Relaxed structures: amorphous SiO2/HfO2 with an oxide layer of 75% In and 25% Nb

Each slab has the added oxide between SiO2 below and HfO2 above. Learned potentials melted, quenched and relaxed it. DFT then relaxed only its middle, for up to 12 steps.

A slab (Hf24In6Nb2O110Si24), relaxed in r2SCAN:
166
Lattice="10.5 0 0 0 10.5 0 0 0 29" pbc="T T F"
O 3.696 0.195 5.205
O 1.957 2.213 5.242
O 0.95 10.071 5.292
O 6.264 9.827 5.405
O 7.103 7.134 5.578
O 8.821 9.131 5.588
Si 2.177 0.62 5.665
O 6.562 4.452 5.673
O 9.173 5.46 5.668
O 1.336 4.87 5.759
O 0.394 7.495 5.92
O 3.919 3.954 6.017
Si 7.304 8.705 6.033
Si 5.102 0.3 6.061
Si 2.313 3.588 6.109
Si 7.601 5.665 6.115
Si 10.387 9.056 6.076
O 5.554 1.892 6.181
Si 0.138 5.901 6.269
Si 5.445 3.518 6.475
O 2.238 0.575 7.273
O 4.855 10.169 7.545
O 6.982 8.707 7.646
O 10.259 9.547 7.618
O 2.057 3.175 7.656
O 7.612 5.646 7.737
O 0.058 5.784 7.884
O 5.776 3.847 8.065
Si 1.889 1.726 8.341
Si 5.565 8.991 8.411
O 4.657 7.613 8.45
O 0.335 1.472 8.737
Si 6.919 4.729 8.869
Si 10.296 10.442 8.947
O 1.801 7.245 9.024
O 8.659 0.148 9.224
Si 0.711 6.063 9.328
Si 3.367 7.448 9.472
O 2.909 1.555 9.573
O 8.242 4.17 9.68
O 6.122 9.55 9.87
O 3.764 6.003 10.069
O 1.511 4.885 10.161
O 6.125 5.352 10.171
O 0.487 9.738 10.201
O 9.913 6.221 10.312
Si 7.523 10.463 10.343
O 3.427 8.746 10.385
O 6.889 1.301 10.95
Si 9.001 4.982 10.893
Si 2.911 5.008 10.977
Si 2.872 2.064 11.094
O 3.542 3.537 11.174
O 1.365 2.176 11.589
O 8.071 9.573 11.588
O 9.841 3.905 11.729
In 4.841 9.348 11.66
Si 6.322 5.624 11.77
O 7.929 5.694 11.909
O 3.633 0.929 12.006
In 10.082 9.792 11.995
O 5.429 6.988 12.163
O 9.649 1.347 12.441
Si 0.084 2.668 12.441
O 2.948 5.773 12.435
In 7.574 1.223 12.916
O 5.678 4.687 12.941
Si 4.012 6.823 13.085
O 3.606 8.404 13.142
O 5.629 0.01 13.225
Si 4.343 0.985 13.517
O 0.226 8.806 13.607
O 4.582 2.534 13.777
O 0.616 3.128 13.873
O 7.255 2.91 13.992
Si 5.823 3.558 14.162
O 8.251 10.437 14.411
O 3.439 0.279 14.65
O 4.168 6.563 14.683
O 1.37 5.307 15.201
Si 0.648 3.859 15.326
In 3.771 8.7 15.283
O 0.667 0.518 15.412
Nb 0.21 9.27 15.388
O 5.339 4.043 15.662
In 3.345 4.933 15.68
O 6.036 1.027 15.814
Nb 7.077 10.138 15.808
O 1.85 8.457 16.029
O 5.699 8.741 16.029
O 1.997 3.121 16.122
O 9.738 3.623 16.055
O 9.069 8.748 16.179
In 2.48 1.102 16.317
O 3.427 10.086 17.501
O 3.705 4.744 17.741
O 7.389 4.637 17.769
O 7.39 9.972 17.756
O 3.795 2.152 17.858
O 7.399 2.174 17.891
O 3.876 7.509 17.914
O 0.347 9.84 17.872
O 0.467 2.064 18.032
Hf 5.724 3.451 17.959
Hf 9.17 3.459 17.997
O 0.48 4.608 18.024
O 0.326 7.365 18.048
O 7.351 7.424 18.051
Hf 5.662 8.53 18.193
Hf 2.02 8.629 18.243
Hf 9.136 8.594 18.267
Hf 2.076 3.445 18.389
Hf 3.826 0.775 19.404
Hf 7.362 0.86 19.412
Hf 7.378 5.916 19.419
Hf 3.853 6.033 19.433
O 5.51 10.091 19.441
Hf 0.309 0.707 19.466
O 5.564 4.815 19.477
Hf 0.355 5.967 19.492
O 9.1 4.824 19.596
O 2.128 10.088 19.692
O 9.039 10.086 19.656
O 5.602 2.139 19.781
O 9.096 2.108 19.849
O 2.195 4.859 19.831
O 2.168 2.112 19.942
O 5.572 7.335 19.892
O 9.098 7.322 19.927
O 2.149 7.37 19.886
O 0.357 0.961 21.566
O 3.854 0.961 21.564
O 7.358 0.961 21.565
O 0.358 6.21 21.564
O 3.861 6.212 21.565
O 7.363 6.211 21.561
O 0.361 3.489 21.763
O 3.862 3.489 21.765
O 7.364 3.49 21.762
O 0.361 8.739 21.759
O 3.861 8.74 21.759
O 7.36 8.739 21.756
Hf 5.613 2.379 22.049
Hf 2.111 7.628 22.046
Hf 5.61 7.628 22.044
Hf 9.111 7.627 22.044
Hf 2.11 2.377 22.05
Hf 9.111 2.377 22.051
Hf 7.364 4.966 23.149
Hf 0.359 10.213 23.149
Hf 3.86 10.215 23.149
Hf 7.359 10.212 23.148
Hf 0.361 4.963 23.151
Hf 3.862 4.963 23.151
O 2.108 1.009 23.523
O 5.608 1.01 23.521
O 9.109 1.01 23.526
O 2.112 6.258 23.519
O 5.613 6.259 23.518
O 9.111 6.262 23.522
O 2.111 3.817 23.579
O 5.615 3.819 23.576
O 9.112 3.82 23.576
O 2.11 9.068 23.571
O 5.611 9.067 23.572
O 9.108 9.069 23.568

A slab (Hf24In6Nb2O110Si24), relaxed in r2SCAN:
166
Lattice="10.5 0 0 0 10.5 0 0 0 29" pbc="T T F"
O 8.274 3.358 5.136
O 6.327 1.685 5.218
O 5.627 4.313 5.452
O 10.084 5.055 5.546
O 4.597 10.316 5.578
O 1.891 0.118 5.677
Si 6.782 3.162 5.708
O 0.167 2.249 5.851
Si 9.652 3.538 5.992
O 1.067 7.062 5.998
O 9.02 7.674 6.018
O 9.786 10.264 5.978
Si 5.993 0.391 6.146
O 7.184 9.766 6.08
O 3.271 8.268 6.218
O 3.303 5.57 6.293
Si 3.222 9.884 6.298
Si 0.534 0.724 6.38
Si 10.114 6.482 6.356
Si 8.67 9.215 6.508
Si 4.653 4.762 6.718
Si 2.508 6.942 6.71
O 6.888 3.154 7.336
O 4.352 3.371 7.554
O 9.363 3.619 7.576
O 5.704 0.952 7.669
O 5.41 5.811 7.683
O 3.261 10.345 7.85
O 9.987 6.098 7.948
O 0.81 0.624 8.01
Si 5.638 2.513 8.143
O 8.748 9.251 8.13
O 2.224 7.022 8.303
Si 9.175 4.836 8.614
O 6.569 7.898 8.628
Si 2.168 0.381 8.899
O 7.698 5.417 8.878
Si 6.348 6.304 8.883
Si 7.747 8.809 9.292
O 2.623 1.717 9.627
Si 2.093 7.803 9.734
O 1.857 9.441 9.734
O 5.736 2.688 9.753
O 7.068 10.164 9.899
O 9.892 4.625 10.044
O 1.973 4.355 10.178
O 5.63 6.185 10.359
O 0.896 6.906 10.4
O 8.506 8.032 10.475
O 3.393 7.514 10.645
Si 2.329 2.873 10.743
Si 0.723 5.306 10.675
O 4.978 0.649 11.22
Si 5.192 2.277 11.243
Si 6.18 10.081 11.242
Si 4.815 7.22 11.326
O 5.626 8.609 11.445
O 1.016 2.307 11.519
O 3.75 2.958 11.533
In 9.038 8.989 12.124
O 0.629 5.169 12.275
O 10.271 0.043 12.352
O 6.233 2.508 12.473
O 7.242 10.381 12.476
O 4.691 6.773 12.871
Nb 0.438 1.569 13.184
O 1.443 7.451 13.447
Si 1.364 5.84 13.551
O 2.845 5.2 13.738
O 8.694 8.011 13.833
Hf 6.903 1.311 13.904
O 9.111 2.248 13.861
O 1.925 2.384 13.895
Si 4.219 5.911 14.18
O 1.218 0.149 14.471
O 5.12 0.734 14.536
O 5.412 4.871 14.496
O 0.484 5.39 14.804
In 3.044 1.044 15.009
In 1.311 8.683 15.015
Si 8.889 3.007 15.323
Si 8.442 8.624 15.287
O 7.522 10.019 15.265
O 8.59 4.62 15.409
O 3.992 6.798 15.569
O 7.464 2.317 15.75
In 6.791 5.594 15.714
O 3.346 9.38 15.851
O 9.937 8.633 16.025
In 5.477 9.776 16.022
O 10.291 2.898 16.128
O 7.361 7.629 16.071
O 3.527 2.457 16.405
Hf 10.428 5.089 16.587
O 1.364 6.822 16.902
Hf 3.305 7.606 17.284
O 6.098 5.877 17.643
O 5.162 0.726 17.65
O 9.091 6.385 17.727
O 1.327 4.194 17.796
O 5.341 8.582 17.807
O 9.036 1.206 17.935
O 9.003 3.857 18.024
O 1.831 9.013 17.979
O 1.953 1.454 18.137
In 7.29 2.35 18.074
O 5.47 3.375 18.06
Nb 3.886 2.19 18.152
Hf 0.045 7.931 18.166
O 8.737 8.926 18.181
Hf 0.14 2.401 18.319
Hf 7.184 7.578 18.273
O 3.528 6.203 18.798
Hf 5.532 4.92 19.372
Hf 1.941 5.087 19.478
O 0.313 6.304 19.513
Hf 5.319 10.077 19.474
Hf 1.937 10.349 19.533
Hf 8.851 10.412 19.531
O 7.015 0.857 19.554
Hf 8.957 5.125 19.552
O 3.757 0.967 19.723
O 0.146 0.957 19.804
O 3.603 3.723 19.765
O 7.242 6.246 19.787
O 7.186 3.74 19.922
O 6.969 8.846 19.945
O 0.141 8.97 19.937
O 0.163 3.699 19.994
O 3.62 8.962 19.965
O 1.889 4.833 21.603
O 5.391 4.838 21.604
O 8.882 4.838 21.605
O 1.889 10.082 21.598
O 5.39 10.086 21.6
O 8.88 10.086 21.599
O 1.892 2.307 21.794
O 5.394 2.309 21.799
O 8.892 2.311 21.797
O 1.891 7.556 21.796
O 5.392 7.559 21.8
O 8.89 7.559 21.797
Hf 0.142 3.422 22.085
Hf 3.642 3.422 22.085
Hf 7.142 3.427 22.088
Hf 0.142 8.671 22.081
Hf 3.643 8.671 22.082
Hf 7.141 8.676 22.085
Hf 1.892 0.835 23.181
Hf 5.393 0.836 23.185
Hf 8.891 0.837 23.183
Hf 1.892 6.086 23.186
Hf 5.393 6.087 23.189
Hf 8.89 6.088 23.188
O 0.143 1.982 23.61
O 3.641 1.982 23.611
O 7.143 1.984 23.611
O 0.14 4.792 23.556
O 3.642 4.791 23.558
O 7.139 4.793 23.567
O 0.142 7.234 23.611
O 3.641 7.234 23.613
O 7.143 7.235 23.614
O 0.139 10.041 23.551
O 3.641 10.041 23.553
O 7.14 10.043 23.561

A slab (Hf24In6Nb2O110Si24), relaxed in r2SCAN:
166
Lattice="10.5 0 0 0 10.5 0 0 0 30" pbc="T T F"
O 10.432 10.447 5.469
O 2.629 0.649 5.57
O 0.204 5.222 5.567
O 7.85 9.579 5.592
O 0.784 2.546 5.747
O 2.8 4.302 5.686
O 5.471 4.987 5.798
O 8.093 5.905 5.758
O 9.876 7.841 5.92
O 6.049 7.687 5.951
O 5.212 10.276 5.966
Si 1.084 0.961 6.05
Si 1.238 4.073 6.148
Si 9.383 9.387 6.162
O 4.524 2.376 6.282
Si 6.55 6.152 6.265
Si 9.622 6.257 6.267
Si 6.425 9.243 6.35
Si 4.026 0.804 6.438
Si 4.257 4.004 6.381
O 1.032 0.646 7.638
O 1.184 4.244 7.76
O 9.28 9.691 7.767
O 4.113 4.438 7.939
O 6.723 6.075 7.859
O 9.85 6.064 7.886
O 3.598 0.367 7.971
O 6.734 9.429 7.952
Si 8.024 10.09 8.715
Si 2.177 0.593 8.76
O 7.815 1.216 8.806
Si 0.467 5.274 8.78
O 5.628 2.714 9.085
Si 6.08 6.649 9.337
Si 4.676 3.98 9.365
O 1.559 6.262 9.421
O 4.909 7.876 9.37
O 2.478 9.651 9.564
O 1.933 1.759 9.828
Si 7.021 2.238 9.763
O 10.33 4.444 9.996
O 5.384 5.292 9.985
O 7.805 3.581 10.07
Si 3.754 8.776 10.184
O 8.272 9.437 10.165
O 0.17 8.227 10.323
O 3.609 3.597 10.506
O 7.237 6.855 10.457
Si 1.399 7.24 10.698
O 6.6 1.321 11.032
O 2.896 7.707 11.034
Si 2.536 2.572 11.101
Si 9.499 8.994 11.125
O 4.455 9.745 11.297
Si 10.337 3.818 11.485
In 7.454 4.953 11.452
O 9.601 2.381 11.554
O 10.18 10.332 11.706
O 1.402 3.453 11.86
O 3.21 1.52 12.144
O 0.986 6.58 12.11
O 9.491 4.876 12.433
O 9.011 8.067 12.386
Si 4.029 0.15 12.587
Si 9.691 1.114 12.563
Si 6.735 1.476 12.625
O 6.608 3.058 12.947
O 6.306 5.786 12.967
O 8.159 0.826 13.088
O 5.49 0.58 13.237
In 7.209 7.552 13.23
O 0.216 1.371 13.726
Nb 10.444 6.563 13.681
O 3.091 9.952 13.694
In 5.588 4.295 14.232
O 0.967 5.438 14.631
O 8.749 6.673 14.615
In 1.876 1.592 14.731
O 3.671 4.472 14.663
O 0.411 8.133 14.72
O 3.909 1.83 14.947
O 6.875 8.469 15.046
In 2.469 8.829 15.38
O 6.931 0.873 15.521
O 9.128 2.447 15.713
O 3.605 7.128 15.784
Hf 8.876 8.352 15.869
Nb 5.123 1.01 15.984
O 6.263 3.397 16.039
Hf 2.481 5.115 15.973
O 1.602 0.073 16.147
O 1.553 3.156 16.107
O 6.182 5.924 16.081
Si 8.303 1.204 16.303
O 4.664 9.707 16.296
O 9.167 10.32 16.26
Hf 5.478 7.763 16.532
Si 6.766 4.649 16.891
Hf 10.259 3.348 17.032
O 8.345 4.669 17.328
O 0.635 5.205 17.251
O 7.58 8.069 17.482
O 10.171 8.222 17.484
O 4.794 1.762 17.658
O 2.413 8.846 17.843
O 7.892 1.63 17.864
O 3.143 5.006 17.948
Hf 0.719 9.993 17.875
O 0.129 1.53 18.066
O 6.218 4.78 18.472
O 4.834 7.418 18.494
Hf 8.834 8.088 19.034
O 9.862 3.662 19.132
Hf 1.085 5.251 19.138
In 3.024 1.718 19.221
O 9.801 6.307 19.347
O 9.627 9.964 19.341
Hf 6.002 1.801 19.387
Hf 4.44 5.238 19.399
Hf 3.617 8.79 19.383
O 4.495 0.155 19.528
Hf 9.19 1.495 19.544
Hf 8.218 4.847 19.45
O 1.86 3.384 19.735
O 1.85 10.459 19.721
O 4.522 3.244 19.793
O 2.329 6.797 19.756
O 7.32 0.329 19.914
O 7.506 6.797 19.993
O 7.604 2.949 20.124
O 5.456 8.686 21.212
O 0.164 1.562 21.333
O 5.464 5.484 21.283
O 0.469 5.128 21.381
O 5.665 1.676 21.54
O 2.93 5.179 21.542
O 0.397 8.547 21.486
O 2.853 8.641 21.483
O 2.87 1.523 21.628
Hf 2.03 3.387 21.77
O 8.125 4.88 21.832
Hf 1.823 6.842 21.788
Hf 6.856 10.336 21.776
Hf 1.741 10.338 21.852
Hf 7.066 6.706 21.959
O 8.101 8.732 22.003
O 8.176 1.248 22.428
Hf 6.977 3.185 22.918
Hf 4.34 8.614 22.897
Hf 9.704 5.065 23.016
Hf 4.392 1.428 23.149
Hf 9.937 1.728 23.149
Hf 4.459 5.315 23.051
Hf 9.762 8.407 23.053
O 3.616 3.392 23.22
O 0.7 3.391 23.295
O 5.688 7.144 23.333
O 5.635 10.151 23.345
O 0.51 6.817 23.358
O 3.196 6.932 23.386
O 8.57 6.758 23.476
O 0.108 10.302 23.502
O 3.085 10.275 23.459
O 6.148 4.671 23.837
O 8.787 3.337 23.858
O 5.918 2.118 24.157

A slab (Hf24In6Nb2O110Si24), relaxed in r2SCAN:
166
Lattice="10.5 0 0 0 10.5 0 0 0 29" pbc="T T F"
O 8.019 7.15 5.175
O 6.321 9.27 5.281
O 5.318 6.712 5.427
O 8.17 0.663 5.631
O 4.869 4.063 5.568
O 5.598 1.404 5.802
O 0.346 6.641 5.822
Si 6.573 7.713 5.753
O 3.066 2.214 5.981
Si 6.651 0.181 6.067
O 2.818 5.676 6.074
O 0.367 1.914 6.219
Si 4.449 5.534 6.168
Si 9.285 6.987 6.214
Si 4.62 2.615 6.3
O 8.524 3.012 6.4
Si 9.27 1.555 6.496
O 1.88 10.378 6.546
Si 1.857 1.486 6.778
Si 1.638 6.504 6.824
O 9.398 8.479 6.866
O 8.886 5.684 7.096
O 2.342 7.92 7.144
O 6.735 7.722 7.373
Si 8.494 4.187 7.512
O 6.513 10.289 7.665
O 9.37 0.597 7.819
O 4.791 5.529 7.763
Si 1.972 9.331 7.779
O 4.869 2.918 7.902
Si 9.541 9.507 8.122
O 7.057 4.287 8.213
O 1.124 5.967 8.291
O 2.27 1.735 8.366
O 9.59 3.572 8.54
Si 6.81 8.898 8.483
Si 5.484 4.293 8.557
O 0.569 9.319 8.615
O 3.149 9.835 8.771
O 8.335 9.017 9.105
Si 2.892 0.766 9.498
O 5.826 8.655 9.741
O 2.866 4.784 9.786
Si 1.549 5.71 9.814
Si 9.628 3.897 10.169
O 5.347 4.257 10.151
O 4.265 1.145 10.281
O 0.4 4.85 10.548
O 1.732 0.721 10.614
O 8.35 4.826 10.594
O 1.857 7.106 10.588
Si 3.947 4.463 10.929
O 9.708 2.537 11.02
O 6.617 6.772 11.327
Si 5.696 8.136 11.285
O 9.051 0.048 11.679
O 3.539 3.135 11.744
O 4.091 8.185 11.661
Si 4.227 1.686 11.82
Si 7.874 5.82 11.794
Si 2.501 7.833 11.896
O 4.054 5.623 11.992
Si 1.753 0.316 12.175
O 9.15 6.834 12.198
O 1.674 9.196 12.239
Si 9.545 1.476 12.27
O 6.469 9.105 12.365
O 5.693 1.68 12.513
In 8.6 8.852 12.606
O 3.246 0.745 12.735
O 0.557 1.122 12.893
O 7.576 5.012 13.129
O 2.065 6.896 13.2
O 8.587 2.107 13.387
In 6.891 3.211 13.696
In 5.962 0.148 13.879
Hf 3.58 5.515 13.918
In 0.141 6.274 13.887
O 4.863 3.956 14.148
O 1.699 4.366 14.126
O 9.703 8.075 14.392
O 4.689 7.021 14.5
O 7.832 10.022 14.591
O 4.861 9.573 15.158
O 6.163 1.926 15.362
Si 5.225 8.08 15.583
Nb 8.881 9.063 15.792
O 0.254 5.587 15.866
O 6.849 7.812 15.86
Nb 1.582 3.884 15.953
O 6.727 4.801 15.966
O 3.364 5.188 16.02
Hf 5.041 3.746 16.138
O 10.243 10.239 16.078
O 3.114 2.677 16.429
O 0.433 2.573 16.559
O 4.649 7.678 17.087
In 6.771 1.052 17.222
Hf 7.04 6.271 17.242
O 8.946 7.587 17.22
O 8.298 10.078 17.585
O 1.623 7.5 17.665
Hf 10.163 0.922 17.797
O 1.615 4.835 17.809
O 5.142 10.355 17.774
O 1.596 0.057 17.937
In 3.436 1.031 17.855
O 5.465 2.578 17.872
O 5.146 5.218 17.909
O 8.653 5.163 17.901
Hf 3.308 6.326 17.934
Hf 10.436 6.278 17.927
O 8.379 2.141 18.027
O 6.798 7.603 18.929
Hf 8.503 8.815 19.247
Hf 1.633 8.933 19.211
Hf 5.145 8.946 19.22
O 0.047 2.409 19.255
O 3.281 2.505 19.331
Hf 8.743 3.685 19.25
Hf 1.614 3.57 19.412
Hf 4.997 3.808 19.357
O 3.45 7.714 19.394
O 10.296 7.697 19.414
O 10.176 10.208 19.58
O 3.319 5.032 19.738
O 10.412 4.955 19.737
O 6.896 4.423 19.792
O 6.872 10.045 19.833
O 3.385 10.155 19.774
O 1.607 3.732 21.412
O 5.102 3.733 21.414
O 8.611 3.735 21.414
O 1.602 8.983 21.406
O 5.112 8.984 21.407
O 8.606 8.985 21.407
O 1.61 1.011 21.595
O 5.105 1.012 21.6
O 8.608 1.011 21.6
O 1.607 6.257 21.604
O 5.107 6.259 21.602
O 8.605 6.26 21.602
Hf 3.356 5.14 21.897
Hf 6.855 5.143 21.894
Hf 10.356 5.141 21.897
Hf 3.357 10.393 21.885
Hf 6.856 10.394 21.888
Hf 10.358 10.392 21.887
Hf 1.609 2.476 22.993
Hf 5.106 2.476 22.995
Hf 8.61 2.476 22.993
Hf 1.607 7.727 22.991
Hf 5.107 7.728 22.991
Hf 8.606 7.731 22.991
O 3.356 1.323 23.42
O 6.856 1.329 23.416
O 10.36 1.327 23.413
O 3.352 3.767 23.37
O 6.857 3.77 23.365
O 10.361 3.769 23.371
O 3.359 6.577 23.423
O 6.855 6.58 23.42
O 10.355 6.579 23.419
O 3.354 9.017 23.353
O 6.859 9.023 23.363
O 10.356 9.021 23.362

A slab (Hf24In6Nb2O110Si24), relaxed in r2SCAN:
166
Lattice="10.5 0 0 0 10.5 0 0 0 29" pbc="T T F"
O 5.676 0.878 5.025
O 5.989 3.707 5.157
O 4.788 8.552 5.24
O 7.83 5.786 5.432
O 5.156 6.067 5.787
Si 5.198 10.013 5.844
Si 5.959 2.256 5.907
Si 6.423 5.077 5.933
O -0.001 6.681 5.88
O 2.629 6.923 5.919
Si 4.192 7.309 6.147
O 2.158 2.069 6.301
O 1.403 4.589 6.296
Si 8.938 6.659 6.287
O 8.448 8.192 6.28
O 8.978 0.225 6.515
O 7.445 2.252 6.53
O 3.774 10.405 6.513
Si 1.363 6.176 6.619
O 10.113 2.678 6.823
O 6.44 9.789 6.865
O 4.737 2.256 7.007
Si 1.163 3.161 6.983
Si 3.377 1.341 7.097
Si 8.837 1.728 7.127
Si 8.029 9.513 7.073
O 6.666 4.734 7.527
O 4.245 7.67 7.744
O 8.926 6.031 7.798
O 1.363 6.406 8.247
O 6.693 7.176 8.368
O 1.645 3.34 8.538
Si 7.486 5.762 8.481
O 2.813 1.052 8.594
O 8.643 1.626 8.735
O 8.263 9.516 8.683
Si 5.213 7.354 8.985
Si 8.088 0.347 9.598
Si 2.129 2.194 9.577
Si 0.696 6.218 9.705
O 10.432 4.782 9.868
O 4.597 6.185 9.902
O 5.436 8.675 9.866
O 7.786 5.097 9.956
O 6.547 0.517 10.105
O 0.82 1.58 10.283
O 10.168 7.312 10.262
O 3.016 2.902 10.731
O 1.987 6.126 10.689
Si 9.119 4.518 10.754
Si 5.532 9.96 10.818
O 9.095 0.294 10.882
O 9.082 2.915 11.047
Si 3.515 6.312 11.127
O 1.574 9.265 11.128
O 4 10.378 11.149
Si 10.019 1.608 11.195
O 3.711 7.764 11.809
Si 2.99 9.271 11.819
In 0.08 8.159 12.048
O 3.816 5.085 12.126
Si 3.342 3.522 12.206
O 9.281 5.16 12.249
O 6.176 9.59 12.273
O 10.478 1.447 12.768
O 4.476 2.677 12.915
O 8.434 7.865 12.879
O 1.912 3.583 13.129
O 2.864 9.536 13.432
In 7.787 5.9 13.471
O 1.34 7.058 13.476
O 8.208 0.339 13.717
Nb 7.173 8.957 13.718
O 0.023 9.417 13.67
Si 9.83 0.318 13.806
In 0.769 5.161 13.964
O 6.262 4.899 14.315
O 6.198 7.508 14.299
In 1.349 2.184 14.678
In 5.399 2.995 14.696
Nb 2.463 8.171 14.723
O 9.483 5.89 14.816
O 10.18 1.034 15.243
O 3.147 1.548 15.173
O 3.559 6.775 15.181
O 5.668 0.99 15.308
O 7.495 9.422 15.629
O 0.707 3.876 15.717
O 3.851 9.482 15.826
Si 4.186 0.588 15.902
In 7.941 0.962 15.903
Hf 5.347 5.997 15.868
O 7.5 2.963 16.082
O 4.327 4.124 16.094
O 1.322 8.36 16.12
Si 9.071 6.359 16.286
O 7.466 6.346 16.382
O 9.418 7.837 16.777
O 5.454 7.684 17.059
Hf 7.292 8.416 17.412
O 4.168 0.854 17.526
O 9.459 5.298 17.492
O 9.188 10.338 17.694
Hf 0.502 3.794 17.809
O 5.783 5.122 17.765
Hf 0.354 9.005 17.844
Hf 7.48 4.011 17.87
O 2.318 4.667 17.898
Hf 4.127 9.051 17.88
O 2.149 9.856 17.973
O 6.088 9.857 18.114
Hf 4.274 3.838 18.249
O 1.089 2.027 18.379
O 9.145 2.798 18.404
O 6.146 2.693 18.521
O 3.285 7.474 18.613
O 0.52 7.411 19.034
O 8.086 7.813 19.123
Hf 2.39 0.858 19.324
Hf 5.628 0.949 19.343
Hf 9.333 1.028 19.323
Hf 2.264 6.084 19.396
O 3.84 2.26 19.54
Hf 9.253 6.315 19.49
O 0.447 4.871 19.734
O 7.854 4.886 19.715
O 4.055 10.092 19.821
O 0.447 10.311 19.799
O 7.551 0.414 19.866
O 3.918 4.975 19.855
O 2.281 0.934 21.489
O 5.781 0.938 21.49
O 9.274 0.939 21.49
O 2.282 6.184 21.488
O 5.78 6.187 21.488
O 9.273 6.188 21.489
O 2.286 3.658 21.68
O 5.786 3.661 21.686
O 9.285 3.663 21.686
O 2.287 8.909 21.681
O 5.787 8.911 21.686
O 9.284 8.913 21.686
Hf 0.536 4.775 21.972
Hf 4.035 4.776 21.973
Hf 7.534 4.778 21.975
Hf 0.536 10.025 21.973
Hf 4.037 10.025 21.974
Hf 7.534 10.028 21.977
Hf 2.286 2.189 23.073
Hf 5.785 2.19 23.076
Hf 9.284 2.192 23.075
Hf 2.286 7.438 23.071
Hf 5.786 7.438 23.074
Hf 9.284 7.441 23.074
O 0.532 0.896 23.442
O 4.036 0.896 23.445
O 7.531 0.899 23.45
O 0.532 6.146 23.441
O 4.035 6.145 23.444
O 7.53 6.148 23.447
O 0.538 3.337 23.499
O 4.034 3.337 23.5
O 7.537 3.34 23.501
O 0.538 8.586 23.498
O 4.035 8.587 23.5
O 7.537 8.59 23.502
